Hf2FeCoNi5 (P-1)

This crystal was built from Hf2FeCo6 (C2/m; itself a constructed crystal) by replacing 83.3% of the Co by Ni in an ordered pattern.

We optimised the atoms and lattice with plane-wave r2SCAN in VASP, keeping the symmetry. For comparison we relaxed it with PBEsol (VASP) and the machine-learned potential MACE-MPA-0.

Computing times, on virtual CPUs of a shared Intel Xeon server
Method | k-points | One run
r2SCAN (VASP) | 8×8×5 | not given
PBEsol (VASP) | 8×8×5 | not given
MACE-MPA-0 | n/a | under 1 s on 1 CPU
PBEsol+DMFT (w2dynamics) | 8×8×6 | 17 min on 16 CPUs
One run is the wall time to compute the 9-atom cell from scratch, at fixed geometry with those k-points, plus any analysis of its bands, orbitals and charges, which differs between methods. DMFT's k-points and times are for primitive cells, which can have fewer atoms, and one run covers its bands and all the iterations of its loop.

r2SCAN tends to overstate a metal's moments. The density of states is a broadened average over interpolated bands, and can be 20% or more from the value at the Fermi level itself. The spins were started parallel, and another order may lie lower.

Formation energy (eV/atom): r2SCAN gives −0.370, PBEsol gives −0.420, MACE-MPA-0 gives −0.388
Spin moment per atom (μB): r2SCAN gives 0.53, PBEsol gives 0.34
Volume per atom (Å³): r2SCAN gives 12.67, PBEsol gives 12.32, MACE-MPA-0 gives 13.00
Bulk modulus (GPa): MACE-MPA-0 gives 174
Density of states within 0.4 eV of E_F (states/eV per atom): r2SCAN gives 0.77, PBEsol gives 0.99

It has no band gap in r2SCAN. Dynamical mean-field theory (PBEsol+DMFT in w2dynamics; U = 7.3 eV and J = 0.88 eV on Co d; U = 6.6 eV and J = 0.82 eV on Fe d; U = 8.5 eV and J = 0.93 eV on Ni d) describes the paramagnet at 600 K. Such results depend on U and J. The paramagnet is a bad metal, in which d electrons of Fe scatter too strongly to form quasiparticles, so it has no mass enhancement. It has unscreened d moments of up to 1.6 μB.

At 0 K, MACE-MPA-0 finds no imaginary vibration in a supercell of 72 atoms. Its r2SCAN energy of mixing from Hf2FeCo6 and Hf2FeNi6 in the C2/m structure is −7 meV/atom.

The crystal is triclinic (P-1). Its primitive cell in extended XYZ format, in Å:
9
Lattice="-0.6569 2.2793 -4.0216 -0.6477 2.2527 4.0056 6.2712 -0.0061 0.0068" pbc="T T T"
Fe 0 0 0
Co -0.324 1.126 2.003
Ni -0.328 1.14 -2.011
Ni 1.341 2.837 -2.71
Ni 3.625 1.689 2.701
Ni 3.628 1.692 -2.688
Ni 1.338 2.834 2.679
Hf 4.032 1.773 0.009
Hf 0.935 2.753 -0.019